Relaxed crystal structures

Sr2Cu2I (R-3m), relaxed in r2SCAN:
{"group": "R-3m", "cell": {"a": 4.316, "c": 27.043}, "sites": [["Sr", "6c", 0, 0, 0.4267], ["Cu", "6c", 0, 0, 0.1675], ["I", "3a", 0, 0, 0]]}

Ca2Cu2I (R-3m), relaxed in r2SCAN:
{"group": "R-3m", "cell": {"a": 4.182, "c": 25.566}, "sites": [["Ca", "6c", 0, 0, 0.4282], ["Cu", "6c", 0, 0, 0.1677], ["I", "3a", 0, 0, 0]]}

Ca2Cu2I (P-6m2), relaxed in r2SCAN:
{"group": "P-6m2", "cell": {"a": 4.175, "c": 8.543}, "sites": [["Ca", "2g", 0, 0, 0.2841], ["Cu", "1d", "1/3", "2/3", 0.5], ["Cu", "1f", "2/3", "1/3", 0.5], ["I", "1c", "1/3", "2/3", 0]]}

Sr2Cu2Br (P-6m2), relaxed in r2SCAN:
{"group": "P-6m2", "cell": {"a": 4.264, "c": 8.642}, "sites": [["Sr", "2g", 0, 0, 0.2695], ["Cu", "1d", "1/3", "2/3", 0.5], ["Cu", "1f", "2/3", "1/3", 0.5], ["Br", "1c", "1/3", "2/3", 0]]}

Sr2Cu2Cl (P-6m2), relaxed in r2SCAN:
{"group": "P-6m2", "cell": {"a": 4.22, "c": 8.422}, "sites": [["Sr", "2g", 0, 0, 0.2605], ["Cu", "1d", "1/3", "2/3", 0.5], ["Cu", "1f", "2/3", "1/3", 0.5], ["Cl", "1c", "1/3", "2/3", 0]]}
